Relaxed structures: Pnma YAlO3(100) on F-43m InP(110)

2 cells of YAlO3(100) on 3 of InP(110), with [010] along [1-1-2]; the film is strained by −1.4% and −2.0% in the plane and +1.6% along its normal. The learned potential PET-MAD placed the film on the substrate, for up to three pairs of terminations. DFT then relaxed up to 6 Å on each side of the interface, with the rest of the substrate held and the rest of the film rigid, and the same atoms of each slab alone.

The interface (28 Al, 33 In, 84 O, 33 P and 28 Y atoms), relaxed in r2SCAN+rVV10:
206
Lattice="4.162 5.886 0 -8.3241 5.886 0 0 0 56" pbc="T T F"
P -2.083 4.235 7.399
P 2.079 4.235 7.399
P -2.083 10.121 7.399
In -4.165 5.468 8.06
In -0.003 5.468 8.06
In -4.165 11.354 8.06
In -2.078 2.93 9.619
In -6.24 8.816 9.619
In -2.078 8.816 9.619
P 0.002 1.466 9.719
P -4.16 7.352 9.719
P 0.002 7.352 9.719
P -2.08 4.383 11.753
P 2.082 4.383 11.753
In -4.16 5.865 11.813
In 0.002 5.865 11.813
P -2.08 10.269 11.753
In -4.16 11.752 11.813
P 0 1.472 13.859
In -2.081 2.943 13.859
In 2.081 2.943 13.859
P -4.162 7.357 13.859
P 0 7.357 13.859
In -2.081 8.829 13.859
In 0 0 15.94
P -6.243 4.414 15.94
P -2.081 4.415 15.94
P 2.081 4.415 15.94
In -4.162 5.886 15.94
In 0 5.886 15.94
P 0 1.472 18.021
In -2.081 2.943 18.021
In 2.081 2.943 18.021
P -4.162 7.357 18.021
P 0 7.357 18.021
In -2.081 8.829 18.021
In 0 0 20.102
P -6.243 4.414 20.102
P -2.081 4.415 20.102
P 2.081 4.415 20.102
In -4.162 5.886 20.102
In 0 5.886 20.102
P 0 1.472 22.183
In -2.081 2.943 22.183
In 2.081 2.943 22.183
P -4.162 7.357 22.183
P 0 7.357 22.183
In -2.081 8.829 22.183
P 2.068 4.449 24.221
In -4.156 5.854 24.232
In -4.151 11.759 24.208
P -2.095 4.394 24.287
In -0.026 5.921 24.331
P -2.069 10.266 24.279
P -0.085 1.685 26.156
In -6.169 8.792 26.229
P -4.108 7.357 26.276
In -2.259 3.016 26.446
In -2.031 8.77 26.377
P -0.009 7.202 26.577
In -4.312 11.537 27.672
P -6.335 4.577 28.23
In -4.212 5.88 28.321
P 2.318 4.046 28.459
In 0.142 5.284 28.472
P -2.272 4.299 28.663
O 1.04 5.937 30.47
O -4.727 6.129 30.46
O -0.587 3.13 30.604
O -2.938 8.672 30.644
Y -2.53 2.203 30.963
Y -6.666 4.876 31.006
O -0.773 0.753 31.424
O 1.886 3.354 31.42
O -2.173 6.229 31.369
O -4.813 3.691 31.456
Al 2.449 5.064 31.543
Al 0.503 2.188 31.629
Al -3.615 5.161 31.576
Al -1.659 7.933 31.646
Y -4.659 7.999 31.74
Y -0.471 4.969 31.83
O -2.539 3.894 32.547
O -6.736 6.812 32.475
O -4.292 10.304 32.506
O -0.11 7.381 32.577
O 1.601 5.39 33.128
O -4.284 5.856 33.122
O -0.119 2.865 33.206
O -2.513 8.319 33.205
Y -0.424 0.53 33.824
Y -4.569 3.498 33.849
O -5.011 8.211 34.044
O -0.84 5.261 34.091
Al -1.531 3.538 34.222
Al -5.705 6.497 34.169
Al 0.539 6.513 34.189
Al -3.62 9.437 34.188
O -2.23 1.833 34.33
O -6.402 4.788 34.293
Y 1.535 3.594 34.552
Y -2.632 6.53 34.56
O -2.955 4.169 35.297
O -7.12 7.112 35.278
O -0.513 7.629 35.305
O -4.678 10.564 35.284
O -0.518 3.216 35.823
O 1.206 5.639 35.801
O -4.676 6.156 35.793
O -2.967 8.593 35.814
Y -2.635 2.12 36.584
Y -6.797 5.063 36.584
O 1.927 3.308 36.786
O -2.235 6.251 36.786
Al 0.542 2.08 36.903
Al -3.62 5.023 36.903
Al 2.623 5.023 36.903
Al -1.539 7.966 36.903
O -0.844 0.852 37.02
O -5.006 3.795 37.02
Y -0.443 4.986 37.218
Y -4.605 7.928 37.218
O -2.567 3.897 38.007
O -6.729 6.84 38.007
O -0.122 7.348 38.007
O -4.284 10.291 38.007
O -0.124 2.934 38.492
O 1.595 5.366 38.492
O -4.286 5.877 38.492
O -2.567 8.309 38.492
Y -0.443 0.57 39.282
Y -4.605 3.513 39.282
O -0.843 5.267 39.48
O -5.005 8.21 39.48
Al -1.538 3.551 39.596
Al -5.7 6.494 39.596
Al 0.543 6.494 39.596
Al -3.619 9.437 39.596
O -2.234 1.836 39.714
O -6.396 4.779 39.714
Y 1.527 3.59 39.915
Y -2.635 6.533 39.915
O -2.953 4.169 40.703
O -7.115 7.112 40.703
O -0.51 7.622 40.703
O -4.672 10.565 40.703
O -0.511 3.208 41.188
O 1.209 5.64 41.187
O -4.673 6.151 41.188
O -2.953 8.583 41.187
Y -2.635 2.12 41.975
Y -6.797 5.063 41.975
O 1.927 3.308 42.177
O -2.235 6.251 42.177
Al 0.542 2.08 42.294
Al -3.62 5.023 42.294
Al 2.623 5.023 42.294
Al -1.539 7.966 42.294
O -0.844 0.852 42.41
O -5.006 3.795 42.41
Y -0.443 4.986 42.609
Y -4.605 7.928 42.609
O -2.567 3.897 43.398
O -6.729 6.84 43.398
O -0.122 7.348 43.398
O -4.284 10.291 43.398
O -0.126 2.942 43.879
O 1.588 5.365 43.879
O -4.289 5.885 43.879
O -2.574 8.308 43.879
Y -0.449 0.574 44.647
Y -4.611 3.517 44.647
O -0.837 5.262 44.908
O -4.999 8.205 44.908
Al -1.539 3.537 45.007
Al -5.701 6.48 45.007
Al 0.556 6.5 45.008
Al -3.606 9.443 45.008
O -2.23 1.833 45.127
O -6.392 4.776 45.127
Y 1.489 3.617 45.337
Y -2.673 6.56 45.337
O -2.958 4.194 46.033
O -7.12 7.138 46.033
O -0.538 7.618 46.032
O -4.7 10.561 46.032
O -0.501 3.177 46.617
O 1.242 5.638 46.615
O -4.663 6.12 46.617
O -2.92 8.581 46.615
Y -2.597 2.095 47.48
Y -6.759 5.038 47.48
Al 0.598 1.935 47.61
Al -3.564 4.878 47.61
Al 2.78 5.019 47.61
Al -1.382 7.962 47.61
O 1.735 3.445 47.743
O -2.427 6.388 47.743
O -0.84 0.851 47.921
O -5.002 3.794 47.921
Y -0.566 5.073 48.011
Y -4.728 8.016 48.011
O -2.344 3.965 48.617
O -6.506 6.908 48.617
O -0.114 7.116 48.615
O -4.276 10.059 48.615

The strained slab of Pnma YAlO3(100) alone (28 Al, 84 O and 28 Y atoms), relaxed in r2SCAN+rVV10:
140
Lattice="4.162 5.886 0 -8.3241 5.886 0 0 0 32" pbc="T T F"
O -0.74 3.138 6.989
O 1.198 5.878 6.989
O -4.902 6.08 6.989
O -2.964 8.821 6.989
Y -2.522 2.038 7.578
Y -6.686 4.983 7.575
O 1.915 3.315 7.667
O -2.247 6.259 7.668
O -0.648 0.714 7.844
O -4.813 3.658 7.846
Al 0.479 2.233 7.987
Al 2.457 5.03 7.987
Al -3.684 5.176 7.988
Al -1.705 7.974 7.988
Y -0.491 5.017 8.109
Y -4.653 7.96 8.11
O -2.583 3.934 8.972
O -6.745 6.877 8.972
O -0.168 7.35 8.972
O -4.329 10.293 8.972
O -0.129 2.909 9.564
O 1.617 5.378 9.563
O -4.29 5.853 9.565
O -2.546 8.32 9.564
Y -0.412 0.546 10.252
Y -4.575 3.49 10.253
O -0.852 5.272 10.468
O -5.015 8.216 10.468
Al -1.544 3.57 10.59
Al -5.706 6.514 10.591
Al 0.522 6.492 10.59
Al -3.641 9.435 10.59
O -2.25 1.846 10.672
O -6.413 4.79 10.673
Y 1.525 3.591 10.956
Y -2.636 6.533 10.956
O -2.961 4.168 11.705
O -7.123 7.112 11.705
O -0.514 7.628 11.705
O -4.676 10.571 11.706
O -0.525 3.213 12.206
O 1.198 5.65 12.206
O -4.687 6.156 12.207
O -2.964 8.593 12.206
Y -2.641 2.123 12.984
Y -6.803 5.066 12.984
O 1.921 3.311 13.185
O -2.241 6.254 13.185
Al 0.536 2.083 13.303
Al -3.626 5.026 13.303
Al 2.617 5.026 13.303
Al -1.545 7.969 13.303
O -0.85 0.856 13.419
O -5.012 3.799 13.419
Y -0.449 4.989 13.617
Y -4.611 7.932 13.617
O -2.573 3.9 14.406
O -6.735 6.843 14.406
O -0.129 7.351 14.406
O -4.291 10.294 14.406
O -0.13 2.937 14.891
O 1.588 5.37 14.891
O -4.292 5.88 14.891
O -2.574 8.313 14.891
Y -0.449 0.573 15.682
Y -4.611 3.516 15.682
O -0.85 5.27 15.879
O -5.012 8.213 15.879
Al -1.545 3.554 15.996
Al -5.707 6.497 15.996
Al 0.536 6.498 15.996
Al -3.626 9.441 15.996
O -2.24 1.839 16.113
O -6.402 4.782 16.113
Y 1.521 3.594 16.314
Y -2.641 6.537 16.314
O -2.959 4.172 17.102
O -7.121 7.115 17.102
O -0.516 7.625 17.103
O -4.678 10.568 17.103
O -0.517 3.211 17.587
O 1.203 5.643 17.587
O -4.679 6.154 17.587
O -2.959 8.586 17.587
Y -2.641 2.123 18.375
Y -6.803 5.066 18.375
O 1.921 3.311 18.576
O -2.241 6.254 18.576
Al 0.536 2.083 18.693
Al -3.626 5.026 18.693
Al 2.617 5.026 18.694
Al -1.545 7.969 18.694
O -0.85 0.856 18.81
O -5.012 3.799 18.81
Y -0.449 4.989 19.008
Y -4.611 7.932 19.008
O -2.573 3.9 19.797
O -6.735 6.843 19.797
O -0.129 7.351 19.797
O -4.291 10.294 19.797
O -0.133 2.945 20.278
O 1.582 5.368 20.279
O -4.295 5.888 20.278
O -2.58 8.311 20.279
Y -0.455 0.577 21.047
Y -4.617 3.52 21.047
O -0.843 5.266 21.307
O -5.005 8.209 21.307
Al -1.546 3.54 21.407
Al -5.708 6.483 21.407
Al 0.55 6.503 21.407
Al -3.612 9.447 21.407
O -2.236 1.836 21.526
O -6.398 4.779 21.526
Y 1.483 3.621 21.736
Y -2.679 6.564 21.736
O -2.964 4.198 22.433
O -7.126 7.141 22.433
O -0.544 7.621 22.432
O -4.707 10.564 22.432
O -0.507 3.18 23.016
O 1.236 5.642 23.015
O -4.669 6.123 23.016
O -2.926 8.585 23.015
Y -2.603 2.099 23.88
Y -6.765 5.042 23.88
Al 0.592 1.938 24.009
Al -3.57 4.881 24.009
Al 2.773 5.022 24.009
Al -1.389 7.965 24.009
O 1.728 3.448 24.143
O -2.433 6.391 24.143
O -0.847 0.854 24.321
O -5.009 3.797 24.321
Y -0.572 5.076 24.41
Y -4.734 8.019 24.41
O -2.35 3.968 25.016
O -6.512 6.911 25.016
O -0.12 7.12 25.015
O -4.282 10.063 25.015
